Relaxed structures: amorphous Tb0.9Hf0.1O1.55 on GaN

The learned potential PET-MAD made the insulator by melting and quenching. DFT then relaxed each cell, the stacks only partly.

A periodic stack with two interfaces, and hydrogen caps where the channel is cut (Ga120H18Hf4N120O71Tb36), relaxed in r2SCAN:
369
Lattice="9.5674 5.5237 0 -9.5674 5.5237 0 0 0 45.945" pbc="T T T"
Ga -1.564 2.755 -0.004
Ga 1.707 2.833 0.02
Ga 3.222 5.549 0.033
Ga 6.364 5.501 0.008
Ga -4.755 8.291 0.026
Ga -0.029 5.504 0.052
Ga -1.576 8.286 0.321
N -3.176 1.846 0.598
N 0.061 1.842 0.572
N -4.78 4.61 0.629
N 3.216 7.392 0.638
N -1.551 10.146 0.614
N 1.614 10.095 0.603
N -1.609 4.578 0.667
N 4.79 4.59 0.689
N 1.601 4.656 0.68
N -3.161 7.348 0.672
N -6.333 7.36 0.674
N 0.024 7.365 0.653
Ga 0.009 1.842 2.552
Ga -3.195 1.852 2.555
Ga -4.788 4.597 2.568
Ga -1.601 4.596 2.601
Ga 1.6 4.609 2.604
Ga 4.78 4.602 2.607
Ga 7.98 4.63 2.608
Ga -6.374 7.36 2.6
Ga -3.203 7.353 2.631
Ga 0.025 7.359 2.623
Ga 3.198 7.374 2.571
Ga 1.598 10.121 2.558
N 0 0 3.237
N -4.784 2.762 3.237
N -1.595 2.762 3.237
N 1.595 2.762 3.237
N 4.784 2.762 3.237
N -6.378 5.524 3.237
N -3.189 5.524 3.237
N 0 5.524 3.237
N 3.189 5.524 3.237
N 6.378 5.524 3.237
N -1.595 8.286 3.237
N 1.595 8.286 3.237
Ga 0 0 5.194
Ga -4.784 2.762 5.194
Ga -1.595 2.762 5.194
Ga 1.595 2.762 5.194
Ga 4.784 2.762 5.194
Ga -6.378 5.524 5.194
Ga -3.189 5.524 5.194
Ga 0 5.524 5.194
Ga 3.189 5.524 5.194
Ga 6.378 5.524 5.194
Ga -1.595 8.286 5.194
Ga 1.595 8.286 5.194
N -3.189 1.841 5.835
N 0 1.841 5.835
N 3.189 1.841 5.835
N -7.973 4.603 5.835
N -4.784 4.603 5.835
N -1.595 4.603 5.835
N 1.595 4.603 5.835
N 4.784 4.603 5.835
N 7.973 4.603 5.835
N -3.189 7.365 5.835
N 0 7.365 5.835
N 3.189 7.365 5.835
Ga -3.189 1.841 7.792
Ga 0 1.841 7.792
Ga 3.189 1.841 7.792
Ga -7.973 4.603 7.792
Ga -4.784 4.603 7.792
Ga -1.595 4.603 7.792
Ga 1.595 4.603 7.792
Ga 4.784 4.603 7.792
Ga 7.973 4.603 7.792
Ga -3.189 7.365 7.792
Ga 0 7.365 7.792
Ga 3.189 7.365 7.792
N 0 0 8.432
N -4.784 2.762 8.432
N -1.595 2.762 8.432
N 1.595 2.762 8.432
N 4.784 2.762 8.432
N -6.378 5.524 8.432
N -3.189 5.524 8.432
N 0 5.524 8.432
N 3.189 5.524 8.432
N 6.378 5.524 8.432
N -1.595 8.286 8.432
N 1.595 8.286 8.432
Ga 0 0 10.389
Ga -4.784 2.762 10.389
Ga -1.595 2.762 10.389
Ga 1.595 2.762 10.389
Ga 4.784 2.762 10.389
Ga -6.378 5.524 10.389
Ga -3.189 5.524 10.389
Ga 0 5.524 10.389
Ga 3.189 5.524 10.389
Ga 6.378 5.524 10.389
Ga -1.595 8.286 10.389
Ga 1.595 8.286 10.389
N -3.189 1.841 11.029
N 0 1.841 11.029
N 3.189 1.841 11.029
N -7.973 4.603 11.029
N -4.784 4.603 11.029
N -1.595 4.603 11.029
N 1.595 4.603 11.029
N 4.784 4.603 11.029
N 7.973 4.603 11.029
N -3.189 7.365 11.029
N 0 7.365 11.029
N 3.189 7.365 11.029
H -3.189 1.841 12.049
H 0 1.841 12.049
H 3.189 1.841 12.049
H -7.973 4.603 12.049
H -1.595 4.603 12.049
H 4.784 4.603 12.049
H -3.189 7.365 12.049
H 0 7.365 12.049
H 3.189 7.365 12.049
H -3.189 1.841 16.009
H 0 1.841 16.009
H 3.189 1.841 16.009
H -7.973 4.603 16.009
H -1.595 4.603 16.009
H 4.784 4.603 16.009
H -3.189 7.365 16.009
H 0 7.365 16.009
H 3.189 7.365 16.009
N -3.189 1.841 17.029
N 0 1.841 17.029
N 3.189 1.841 17.029
N -7.973 4.603 17.029
N -4.784 4.603 17.029
N -1.595 4.603 17.029
N 1.595 4.603 17.029
N 4.784 4.603 17.029
N 7.973 4.603 17.029
N -3.189 7.365 17.029
N 0 7.365 17.029
N 3.189 7.365 17.029
Ga 0 0 17.669
Ga -4.784 2.762 17.669
Ga -1.595 2.762 17.669
Ga 1.595 2.762 17.669
Ga 4.784 2.762 17.669
Ga -6.378 5.524 17.669
Ga -3.189 5.524 17.669
Ga 0 5.524 17.669
Ga 3.189 5.524 17.669
Ga 6.378 5.524 17.669
Ga -1.595 8.286 17.669
Ga 1.595 8.286 17.669
N 0 0 19.626
N -4.784 2.762 19.626
N -1.595 2.762 19.626
N 1.595 2.762 19.626
N 4.784 2.762 19.626
N -6.378 5.524 19.626
N -3.189 5.524 19.626
N 0 5.524 19.626
N 3.189 5.524 19.626
N 6.378 5.524 19.626
N -1.595 8.286 19.626
N 1.595 8.286 19.626
Ga -3.189 1.841 20.266
Ga 0 1.841 20.266
Ga 3.189 1.841 20.266
Ga -7.973 4.603 20.266
Ga -4.784 4.603 20.266
Ga -1.595 4.603 20.266
Ga 1.595 4.603 20.266
Ga 4.784 4.603 20.266
Ga 7.973 4.603 20.266
Ga -3.189 7.365 20.266
Ga 0 7.365 20.266
Ga 3.189 7.365 20.266
N -3.189 1.841 22.223
N 0 1.841 22.223
N 3.189 1.841 22.223
N -7.973 4.603 22.223
N -4.784 4.603 22.223
N -1.595 4.603 22.223
N 1.595 4.603 22.223
N 4.784 4.603 22.223
N 7.973 4.603 22.223
N -3.189 7.365 22.223
N 0 7.365 22.223
N 3.189 7.365 22.223
Ga 0 0 22.863
Ga -4.784 2.762 22.863
Ga -1.595 2.762 22.863
Ga 1.595 2.762 22.863
Ga 4.784 2.762 22.863
Ga -6.378 5.524 22.863
Ga -3.189 5.524 22.863
Ga 0 5.524 22.863
Ga 3.189 5.524 22.863
Ga 6.378 5.524 22.863
Ga -1.595 8.286 22.863
Ga 1.595 8.286 22.863
N 0 0 24.82
N -4.784 2.762 24.82
N -1.595 2.762 24.82
N 1.595 2.762 24.82
N 4.784 2.762 24.82
N -6.378 5.524 24.82
N -3.189 5.524 24.82
N 0 5.524 24.82
N 3.189 5.524 24.82
N 6.378 5.524 24.82
N -1.595 8.286 24.82
N 1.595 8.286 24.82
Ga 0.021 1.83 25.428
Ga -1.6 4.635 25.424
Ga 7.974 4.603 25.43
Ga 6.351 7.361 25.386
Ga -4.787 4.608 25.494
Ga 1.595 4.598 25.482
Ga 4.784 4.6 25.517
Ga -6.374 7.363 25.523
Ga -3.202 7.371 25.482
Ga -0.011 7.374 25.48
Ga 3.186 7.352 25.48
Ga 1.608 10.118 25.473
N -3.234 1.896 27.314
N 7.973 4.639 27.336
N -0.022 1.826 27.407
N -4.791 4.612 27.444
N -1.618 4.629 27.392
N 1.56 4.564 27.424
N 3.177 7.306 27.417
N -3.238 7.375 27.416
N -0.076 7.378 27.433
N 1.614 10.088 27.41
N 3.167 1.837 27.506
N 4.819 4.624 27.504
Ga -1.626 2.777 27.65
Ga -0.007 5.529 28.046
Ga 6.451 5.624 28.006
Ga 1.575 8.225 28.049
Ga -1.683 8.371 28.041
Ga 0.005 10.996 28.01
Ga 1.552 2.74 28.142
Ga -6.394 5.486 28.143
Ga 3.149 5.462 28.14
Ga -3.209 5.556 28.103
Ga 4.743 8.281 28.053
Ga 4.781 2.768 28.187
O 6.856 6.089 29.75
O -2.042 8.633 29.833
O 0.142 10.95 29.806
O -0.15 5.45 29.871
O -3.073 5.615 29.933
O 1.592 7.99 29.852
O 4.77 8.224 29.87
O 1.333 2.567 29.989
O 4.691 2.844 30.049
O 2.948 5.234 29.95
O -6.36 5.374 30.007
Tb 6.026 4.55 30.948
Tb -1.388 6.884 30.893
Tb -0.856 1.273 31.137
Tb 3.288 7.072 31.112
Tb 1.324 9.7 31.144
Tb -4.418 4.402 31.183
Tb -6.373 7.28 31.159
Tb 1.095 4.348 31.283
O 3.241 9.092 32.214
O 7.531 5.384 32.345
O 4.735 5.864 32.288
O -0.241 8.363 32.263
O -0.517 3.127 32.487
O -8.732 5.957 32.522
O 1.826 6.012 32.662
O -5.077 6.2 32.693
O 2.437 3.135 32.774
O -3.32 3.164 32.763
O -1.777 6.012 32.932
Tb 3.413 4.881 33.813
Tb 6.258 6.656 33.808
Tb -0.594 9.955 33.836
Hf -1.981 4.159 33.968
Tb 0.233 6.863 33.962
Tb 0.833 2.151 34.143
Tb -6.088 4.686 34.089
Tb -3.584 7.327 34.089
O 5.522 3.99 34.168
O 1.374 9.033 34.512
O -1.011 0.866 34.638
O -0.134 4.581 34.783
O -3.404 5.287 34.914
O -1.581 8.111 35.004
O -7.392 6.039 35.309
O 4.488 6.345 35.253
O -2.647 2.699 35.459
O 2.865 3.953 35.95
O -4.641 7.532 36.118
O 0.554 6.898 36.209
O -5.643 4.045 36.278
Tb 5.03 4.321 36.376
O 0.614 2.475 36.552
Tb 1.75 9.532 36.593
Tb -1.194 1.215 36.773
Tb 0.91 4.704 36.868
Tb 5.177 7.826 36.914
Hf -0.942 7.971 36.917
Tb 2.735 1.81 36.99
Tb -3.865 5.577 37.02
O -0.534 9.956 36.971
O 6.317 5.93 37.261
O -2.259 6.937 38.015
O -3.226 3.839 38.127
O -7.811 5.51 38.263
O 2.334 5.476 38.598
O 0.449 7.993 38.568
O -0.321 4.51 38.732
O 4.812 4.003 38.753
O -5.205 6.299 38.753
O -1.175 0.953 39.108
O 2.06 2.528 39.246
O 4.526 7.653 39.236
Tb 6.313 5.722 39.522
Tb -0.074 10.041 39.456
Hf 3.13 4.116 39.832
Tb -0.773 6.309 39.79
Tb -3.699 7.756 39.778
O -2.097 9.272 39.811
Tb 2.371 7.325 39.867
Tb -0.228 2.76 39.984
Hf -6.903 6.007 40.023
Tb -3.995 3.95 40.104
O 1.866 9.562 40.528
O -2.686 6.009 40.993
O 1.048 0.972 41.225
O 4.251 2.734 41.241
O 0.638 7.024 41.239
O -2.392 3.007 41.256
O -5.571 5.176 41.309
O 2.975 5.442 41.294
O 5.722 5.778 41.55
O 0.236 3.986 41.786
Tb -1.688 4.701 42.776
Tb 4.602 4.469 42.917
Tb 1.845 9.875 42.867
Tb 1.474 5.951 42.975
Tb -4.772 6.468 42.952
Tb 6.327 7.239 43.041
Tb 0.513 2.069 43.133
O -1.46 2.757 44.045
O -4.727 2.853 43.997
O -9.291 5.513 43.991
O 1.544 8.088 44.023
O -6.398 5.592 44.084
O -3.198 5.551 44.106
O 1.973 3.058 44.175
O 6.296 5.388 44.157
O -0.256 5.544 44.193
O 3.282 5.623 44.166
O -4.547 8.236 44.167
Ga -4.793 2.789 45.813
Ga -9.504 5.508 45.835
Ga -6.368 5.535 45.939
Ga -3.184 5.502 45.94
Ga 1.63 8.247 45.867

A periodic stack with two interfaces, and hydrogen caps where the channel is cut (Ga120H18Hf4N120O71Tb36), relaxed in r2SCAN:
369
Lattice="9.5674 5.5237 0 -9.5674 5.5237 0 0 0 45.6647" pbc="T T T"
Ga -0.031 5.44 0.029
Ga 4.711 8.246 0.045
Ga -0.029 11.008 0.057
Ga 1.573 2.712 0.41
N 1.611 4.576 0.649
N 4.765 4.6 0.614
N 7.924 4.584 0.625
N -3.258 7.312 0.627
N -0.094 7.325 0.589
N 3.092 7.317 0.614
N 6.339 7.347 0.639
N 1.607 10.102 0.612
N -0.039 1.817 0.688
N -1.605 4.535 0.662
N -4.772 4.568 0.664
N -6.383 7.329 0.665
Ga -0.032 1.831 2.646
Ga -4.774 4.598 2.593
Ga -1.602 4.592 2.59
Ga 1.602 4.629 2.63
Ga 4.786 4.609 2.563
Ga 7.955 4.594 2.571
Ga -6.352 7.349 2.634
Ga -3.193 7.356 2.569
Ga -0.018 7.369 2.552
Ga 3.171 7.36 2.568
Ga 6.373 7.36 2.572
Ga 1.603 10.118 2.571
N 0 0 3.237
N -4.784 2.762 3.237
N -1.595 2.762 3.237
N 1.595 2.762 3.237
N 4.784 2.762 3.237
N -6.378 5.524 3.237
N -3.189 5.524 3.237
N 0 5.524 3.237
N 3.189 5.524 3.237
N 6.378 5.524 3.237
N -1.595 8.286 3.237
N 1.595 8.286 3.237
Ga 0 0 5.194
Ga -4.784 2.762 5.194
Ga -1.595 2.762 5.194
Ga 1.595 2.762 5.194
Ga 4.784 2.762 5.194
Ga -6.378 5.524 5.194
Ga -3.189 5.524 5.194
Ga 0 5.524 5.194
Ga 3.189 5.524 5.194
Ga 6.378 5.524 5.194
Ga -1.595 8.286 5.194
Ga 1.595 8.286 5.194
N -3.189 1.841 5.835
N 0 1.841 5.835
N 3.189 1.841 5.835
N -7.973 4.603 5.835
N -4.784 4.603 5.835
N -1.595 4.603 5.835
N 1.595 4.603 5.835
N 4.784 4.603 5.835
N 7.973 4.603 5.835
N -3.189 7.365 5.835
N 0 7.365 5.835
N 3.189 7.365 5.835
Ga -3.189 1.841 7.792
Ga 0 1.841 7.792
Ga 3.189 1.841 7.792
Ga -7.973 4.603 7.792
Ga -4.784 4.603 7.792
Ga -1.595 4.603 7.792
Ga 1.595 4.603 7.792
Ga 4.784 4.603 7.792
Ga 7.973 4.603 7.792
Ga -3.189 7.365 7.792
Ga 0 7.365 7.792
Ga 3.189 7.365 7.792
N 0 0 8.432
N -4.784 2.762 8.432
N -1.595 2.762 8.432
N 1.595 2.762 8.432
N 4.784 2.762 8.432
N -6.378 5.524 8.432
N -3.189 5.524 8.432
N 0 5.524 8.432
N 3.189 5.524 8.432
N 6.378 5.524 8.432
N -1.595 8.286 8.432
N 1.595 8.286 8.432
Ga 0 0 10.389
Ga -4.784 2.762 10.389
Ga -1.595 2.762 10.389
Ga 1.595 2.762 10.389
Ga 4.784 2.762 10.389
Ga -6.378 5.524 10.389
Ga -3.189 5.524 10.389
Ga 0 5.524 10.389
Ga 3.189 5.524 10.389
Ga 6.378 5.524 10.389
Ga -1.595 8.286 10.389
Ga 1.595 8.286 10.389
N -3.189 1.841 11.029
N 0 1.841 11.029
N 3.189 1.841 11.029
N -7.973 4.603 11.029
N -4.784 4.603 11.029
N -1.595 4.603 11.029
N 1.595 4.603 11.029
N 4.784 4.603 11.029
N 7.973 4.603 11.029
N -3.189 7.365 11.029
N 0 7.365 11.029
N 3.189 7.365 11.029
H -3.189 1.841 12.049
H 0 1.841 12.049
H 3.189 1.841 12.049
H -7.973 4.603 12.049
H -1.595 4.603 12.049
H 4.784 4.603 12.049
H -3.189 7.365 12.049
H 0 7.365 12.049
H 3.189 7.365 12.049
H -3.189 1.841 16.009
H 0 1.841 16.009
H 3.189 1.841 16.009
H -7.973 4.603 16.009
H -1.595 4.603 16.009
H 4.784 4.603 16.009
H -3.189 7.365 16.009
H 0 7.365 16.009
H 3.189 7.365 16.009
N -3.189 1.841 17.029
N 0 1.841 17.029
N 3.189 1.841 17.029
N -7.973 4.603 17.029
N -4.784 4.603 17.029
N -1.595 4.603 17.029
N 1.595 4.603 17.029
N 4.784 4.603 17.029
N 7.973 4.603 17.029
N -3.189 7.365 17.029
N 0 7.365 17.029
N 3.189 7.365 17.029
Ga 0 0 17.669
Ga -4.784 2.762 17.669
Ga -1.595 2.762 17.669
Ga 1.595 2.762 17.669
Ga 4.784 2.762 17.669
Ga -6.378 5.524 17.669
Ga -3.189 5.524 17.669
Ga 0 5.524 17.669
Ga 3.189 5.524 17.669
Ga 6.378 5.524 17.669
Ga -1.595 8.286 17.669
Ga 1.595 8.286 17.669
N 0 0 19.626
N -4.784 2.762 19.626
N -1.595 2.762 19.626
N 1.595 2.762 19.626
N 4.784 2.762 19.626
N -6.378 5.524 19.626
N -3.189 5.524 19.626
N 0 5.524 19.626
N 3.189 5.524 19.626
N 6.378 5.524 19.626
N -1.595 8.286 19.626
N 1.595 8.286 19.626
Ga -3.189 1.841 20.266
Ga 0 1.841 20.266
Ga 3.189 1.841 20.266
Ga -7.973 4.603 20.266
Ga -4.784 4.603 20.266
Ga -1.595 4.603 20.266
Ga 1.595 4.603 20.266
Ga 4.784 4.603 20.266
Ga 7.973 4.603 20.266
Ga -3.189 7.365 20.266
Ga 0 7.365 20.266
Ga 3.189 7.365 20.266
N -3.189 1.841 22.223
N 0 1.841 22.223
N 3.189 1.841 22.223
N -7.973 4.603 22.223
N -4.784 4.603 22.223
N -1.595 4.603 22.223
N 1.595 4.603 22.223
N 4.784 4.603 22.223
N 7.973 4.603 22.223
N -3.189 7.365 22.223
N 0 7.365 22.223
N 3.189 7.365 22.223
Ga 0 0 22.863
Ga -4.784 2.762 22.863
Ga -1.595 2.762 22.863
Ga 1.595 2.762 22.863
Ga 4.784 2.762 22.863
Ga -6.378 5.524 22.863
Ga -3.189 5.524 22.863
Ga 0 5.524 22.863
Ga 3.189 5.524 22.863
Ga 6.378 5.524 22.863
Ga -1.595 8.286 22.863
Ga 1.595 8.286 22.863
N 0 0 24.82
N -4.784 2.762 24.82
N -1.595 2.762 24.82
N 1.595 2.762 24.82
N 4.784 2.762 24.82
N -6.378 5.524 24.82
N -3.189 5.524 24.82
N 0 5.524 24.82
N 3.189 5.524 24.82
N 6.378 5.524 24.82
N -1.595 8.286 24.82
N 1.595 8.286 24.82
Ga -7.97 4.611 25.432
Ga -3.184 7.371 25.447
Ga 3.197 1.849 25.475
Ga -3.181 1.853 25.493
Ga -0.001 1.862 25.473
Ga -4.79 4.597 25.462
Ga -1.594 4.615 25.488
Ga 1.598 4.606 25.499
Ga 4.787 4.619 25.467
Ga 0.002 7.358 25.459
Ga 3.207 7.359 25.463
Ga -1.598 10.122 25.475
N 0.018 1.92 27.422
N 3.258 1.886 27.436
N -7.964 4.644 27.361
N -4.812 4.597 27.401
N -1.601 4.69 27.448
N 4.823 4.689 27.407
N -3.15 7.407 27.373
N 0.053 7.356 27.405
N 3.253 7.368 27.401
N -1.577 10.121 27.442
N -3.131 1.899 27.461
N 1.619 4.613 27.475
Ga 1.653 8.314 27.925
Ga 0.024 0.057 27.971
Ga 4.875 2.856 28.017
Ga -6.386 5.555 28.027
Ga -3.261 5.579 28.02
Ga -4.75 2.777 28.109
Ga 1.646 2.757 28.103
Ga -1.551 2.866 28.142
Ga 0.027 5.536 28.112
Ga 3.22 5.556 28.117
Ga 6.426 5.58 28.063
Ga -1.545 8.248 28.055
O 1.865 8.294 29.737
O -0.032 0.199 29.776
O 5.134 3.114 29.826
O -3.657 5.79 29.8
O -6.55 5.602 29.885
O -1.296 8.099 29.905
O 1.775 2.639 29.957
O -4.703 2.797 29.989
O -1.599 3.236 29.961
O 3.258 5.449 29.964
O 0.078 5.529 30.03
O 6.567 5.702 29.954
Tb -1.356 10.012 30.916
Tb -6.352 3.787 30.994
Tb -5.248 7.024 30.981
Tb -2.066 5.366 31.131
Tb 0.491 7.439 31.116
Tb -2.946 2.153 31.212
Tb 1.711 4.418 31.222
Tb 4.921 4.799 31.217
Tb 0.904 1.22 31.411
O 0.701 9.514 32.104
O 3.63 3.38 32.278
O -1.237 0.974 32.42
O -3.765 6.37 32.447
O 6.844 4.1 32.596
O 1.924 6.332 32.597
O -2.622 3.833 32.658
O -6.898 6.122 32.685
O -1.034 6.73 32.696
O 0.8 3.104 32.754
O 5.484 6.378 32.904
O -5.877 3.436 33.199
Tb -2.837 7.854 33.863
Tb -4.325 4.869 33.989
Hf 7.234 5.718 33.985
Tb 1.74 9.961 33.983
Tb 3.652 6.775 34.083
Tb 2.779 2.487 34.155
Tb -0.989 3.302 34.219
Tb 0.433 6.564 34.313
O 9.07 5.276 35.033
O -4.627 7.046 34.993
O 1.93 7.964 35.098
O -2.436 1.846 35.172
O 6.454 4.273 35.248
O 2.986 4.576 35.286
O 0.775 2.501 35.422
O -2.617 4.474 35.405
O -1.202 7.591 35.435
O -7.1 6.032 35.527
O -0.013 4.946 35.577
O -5.131 4.243 36.102
O 4.544 6.922 36.168
Hf 0.776 0.76 36.441
Hf -3.467 2.98 36.725
Tb 4.824 4.647 36.674
Tb -1.667 5.879 36.831
Tb -1.423 9.318 36.814
Tb 1.38 3.843 37.034
Tb 2.908 8.518 37.025
Tb -4.985 6.336 37.15
O 0.87 9.909 37.149
O -3.042 7.625 37.619
O 3.521 3.195 37.797
O -3.296 4.901 37.969
O 1.111 1.767 38.119
O -2.119 2.513 38.12
O 6.546 4.884 38.142
O -0.136 5.088 38.404
O 4.816 8.154 38.426
O -6.236 5.364 38.903
O -0.616 8.634 38.917
O 2.19 8.159 39.073
Tb 1.077 10.171 39.398
Tb 6.277 6.68 39.559
Tb 0.48 6.82 39.631
Tb -2.039 4.306 39.69
Tb -2.696 8.552 39.711
Tb 3.071 2.483 39.962
Hf -5.479 3.727 40.006
O -1.512 6.588 40.719
O 3.137 4.408 40.943
O -4.502 7.903 40.908
O -2.089 2.446 40.985
O -3.98 4.712 40.981
O 6.606 4.943 40.979
O 4.691 7.577 41.118
O 0.023 10.84 41.112
O 2.564 9.464 41.3
O 1.189 6.278 41.594
O 1.94 2.044 41.821
Tb 4.954 4.429 42.38
Tb 8.018 6.137 42.439
Tb 1.624 4.22 42.521
Tb 2.909 7.463 42.538
Tb -7.911 5.486 42.623
Tb -3.387 3.288 42.712
Tb -4.397 6.553 42.697
Tb -0.614 6.922 42.842
O 3.138 5.393 43.688
O 6.265 5.597 43.744
O -1.655 2.513 43.791
O 4.58 2.808 43.814
O -3.011 5.285 43.786
O -6.058 5.639 43.834
O -2.044 8.204 43.766
O 1.218 8.239 43.752
O -0.008 0.126 43.933
O 0.084 5.162 43.884
O 4.474 8.225 43.904
Ga -1.625 2.714 45.598
Ga 4.755 2.764 45.638
Ga -6.328 5.481 45.648
Ga -3.169 5.458 45.644
Ga 3.193 5.498 45.578
Ga 6.35 5.533 45.571
Ga -1.722 8.289 45.569
Ga 1.493 8.261 45.588
